Relaxed surfaces of W2Mo3Si3 (Ibam)

Miller indices refer to the conventional cell with roughly a = 9.7 Å, b = 9.7 Å, c = 4.9 Å. A slab's termination, or an adsorbate's site, needn't be the most stable one. Unless it was free, the lattice is the bulk crystal's, which may come from another functional.

A (110) slab with Si2 beyond the crystal's formula (Mo12Si14W8), relaxed in r2SCAN:
34
Lattice="4.8971 0 0 2.4486 6.8177 0 0 0 28.3753" pbc="T T F"
Si 1.233 3.401 7.405
Si 3.664 3.401 7.405
Mo 4.897 5.452 8.426
Si 2.449 6.799 8.361
W 2.449 1.344 8.475
W 4.897 2.351 9.411
Mo 2.449 4.435 9.449
Mo 1.208 0 10.772
Mo 3.689 0 10.772
Si 2.449 2.28 10.806
Si 4.897 4.533 10.761
Mo 4.897 2.426 12.142
W 2.449 4.415 12.143
Si 4.897 0.02 13.049
Mo 2.449 1.35 13.195
W 4.897 5.457 13.164
Si 3.672 3.415 14.188
Si 6.122 3.415 14.188
W 4.897 1.373 15.211
Mo 2.449 5.479 15.181
Si 4.897 6.81 15.327
W 2.449 2.414 16.232
Mo 4.897 4.403 16.234
Mo 1.24 0.012 17.603
Mo 3.657 0.012 17.603
Si 4.897 2.297 17.614
Si 2.449 4.55 17.569
Mo 2.449 2.395 18.927
W 4.897 4.478 18.964
Mo 4.897 1.378 19.949
W 2.449 5.485 19.9
Si 2.449 0.03 20.014
Si 1.233 3.428 20.97
Si 3.664 3.428 20.97

A (110) slab with Si4 beyond the crystal's formula (Mo12Si16W8), relaxed in r2SCAN:
36
Lattice="4.8971 0 0 2.4486 6.8177 0 0 0 28.4052" pbc="T T F"
Si 5.058 2.228 7.434
Si 2.583 4.565 7.412
Si 3.707 0.007 7.641
Mo 3.688 6.79 7.632
Mo 2.567 2.408 8.733
W 5.014 4.406 8.733
Si 2.48 0.001 9.752
Mo 4.89 1.375 9.827
W 2.432 5.417 9.813
Si 1.259 3.375 10.766
Si 3.709 3.429 10.763
W 2.464 1.382 11.823
Mo 4.907 5.433 11.802
Si 2.444 6.798 11.929
W 4.895 2.408 12.826
Mo 2.445 4.38 12.839
Mo 3.672 0.002 14.204
Si 2.446 2.278 14.219
Si 4.9 4.54 14.186
Mo 3.674 6.816 14.202
Mo 4.901 2.438 15.566
W 2.45 4.41 15.579
Si 4.902 0.02 16.476
Mo 2.439 1.385 16.603
W 4.882 5.436 16.582
Si 3.636 3.389 17.642
Si 6.086 3.443 17.639
W 4.914 1.4 18.592
Mo 2.456 5.443 18.578
Si 4.865 6.817 18.654
W 2.332 2.412 19.672
Mo 4.778 4.41 19.672
Mo 3.658 0.028 20.774
Si 3.638 6.811 20.765
Si 4.762 2.253 20.994
Si 2.287 4.589 20.972

A (110) slab with Si2 beyond the crystal's formula (Mo24Si26W16), relaxed in r2SCAN:
66
Lattice="7.244 0 0 -3.3105 9.2177 0 0 0 28.3753" pbc="T T F"
Si 2.837 2.309 7.421
Si 1.953 4.593 7.406
Si 1.046 6.906 7.416
Si 5.57 4.607 8.346
Mo 3.459 6.453 8.447
Si 3.917 9.21 8.354
Mo 5.142 1.907 8.511
W 0.441 2.75 8.495
W -1.217 7.324 8.539
W 2.256 0.77 9.358
Mo 3.336 3.845 9.443
W 0.563 5.356 9.421
Mo 1.637 8.417 9.392
Mo -0.397 1.137 10.778
Si 4.262 1.49 10.768
Si 1.332 3.064 10.806
Mo 5.982 3.467 10.777
Mo 5.179 5.746 10.778
Si 2.59 6.156 10.769
Si -0.339 7.703 10.821
Mo 4.334 8.082 10.771
Mo 2.278 0.814 12.115
W 1.687 8.412 12.116
W 3.335 3.8 12.151
Mo 0.617 5.42 12.157
Si 0.023 0.003 13.057
W 5.14 1.84 13.145
Si -1.637 4.615 13.061
Mo 0.451 2.763 13.199
W 3.472 6.45 13.179
Mo -1.209 7.374 13.194
Si 2.801 2.305 14.178
Si 1.971 4.613 14.197
Si 1.144 6.918 14.188
Si 0.317 9.217 14.187
W 1.3 0.467 15.196
Mo 4.321 4.154 15.176
W -0.368 5.077 15.23
Mo 2.67 8.761 15.182
Si 6.409 2.302 15.314
Si 4.749 6.915 15.318
Mo 4.155 1.497 16.218
W 1.437 3.118 16.224
Mo 2.494 6.103 16.26
W -0.226 7.723 16.259
Si 2.182 0.761 17.606
Mo -0.407 1.172 17.597
Mo -1.21 3.45 17.598
Si 3.44 3.854 17.569
Si 0.51 5.427 17.607
Mo -2.075 5.78 17.597
Mo -2.872 8.053 17.604
Si 1.8 8.432 17.554
Mo 1.437 3.072 18.933
W 4.209 1.562 18.955
W 2.516 6.147 19.017
Mo -0.176 7.718 18.983
W 2.679 8.811 19.837
Mo 1.313 0.465 19.929
W 4.331 4.167 19.88
Mo -0.369 5.01 19.865
Si -0.798 2.31 20.029
Si -2.456 6.925 20.021
Si 3.726 0.012 20.96
Si 2.819 2.324 20.969
Si 1.935 4.608 20.954

A (110) slab with Mo2Si2 beyond the crystal's formula (Mo26Si26W16), relaxed in r2SCAN:
68
Lattice="7.244 0 0 -3.3105 9.2177 0 0 0 28.3753" pbc="T T F"
Mo 3.616 0 7.231
Si 2.739 2.349 7.345
Si 1.956 4.596 7.353
Si 1.123 6.85 7.361
Si 7.22 0 8.372
Si 5.57 4.599 8.378
Mo 5.099 1.864 8.459
W 0.406 2.762 8.5
Mo 3.51 6.45 8.459
W -1.194 7.341 8.485
W 2.228 0.793 9.331
Mo 1.673 8.408 9.35
Mo 3.334 3.834 9.403
W 0.569 5.362 9.388
Mo 6.833 1.139 10.78
Si 4.251 1.529 10.767
Si 1.332 3.069 10.813
Mo 5.995 3.465 10.786
Mo -2.065 5.75 10.787
Si 2.6 6.139 10.769
Si -0.329 7.683 10.804
Mo 4.337 8.077 10.778
Mo 2.285 0.815 12.137
W 3.335 3.795 12.138
Mo 0.629 5.427 12.137
W 1.669 8.405 12.135
Si 0.017 0.005 13.051
Si -1.634 4.614 13.055
W 5.133 1.842 13.169
Mo 0.447 2.758 13.202
W 3.479 6.456 13.172
Mo -1.207 7.37 13.203
Si 3.63 0.002 14.185
Si 2.8 2.308 14.188
Si 1.972 4.609 14.188
Si 1.142 6.915 14.19
W 1.293 0.461 15.203
Mo 4.325 4.16 15.173
W -0.36 5.075 15.206
Mo 2.668 8.765 15.172
Si 6.406 2.303 15.32
Si 4.755 6.912 15.324
Mo 4.143 1.49 16.239
W 1.437 3.122 16.238
Mo 2.487 6.102 16.238
W -0.208 7.73 16.241
Si 2.173 0.778 17.606
Mo -0.407 1.167 17.589
Mo -1.223 3.452 17.589
Si 3.44 3.848 17.562
Si 0.521 5.388 17.608
Mo -2.061 5.778 17.595
Mo -2.875 8.058 17.597
Si 1.79 8.452 17.572
W 4.204 1.555 18.988
Mo 1.438 3.083 18.973
W 2.544 6.125 19.044
Mo -0.211 7.727 19.026
Mo 1.262 0.467 19.916
W 4.366 4.156 19.875
Mo -0.327 5.053 19.916
W 2.655 8.794 19.89
Si -0.798 2.319 19.997
Si -2.448 6.917 20.003
Si 3.649 0.067 21.014
Si 2.816 2.322 21.023
Si 2.033 4.569 21.03
Mo 1.156 6.918 21.144
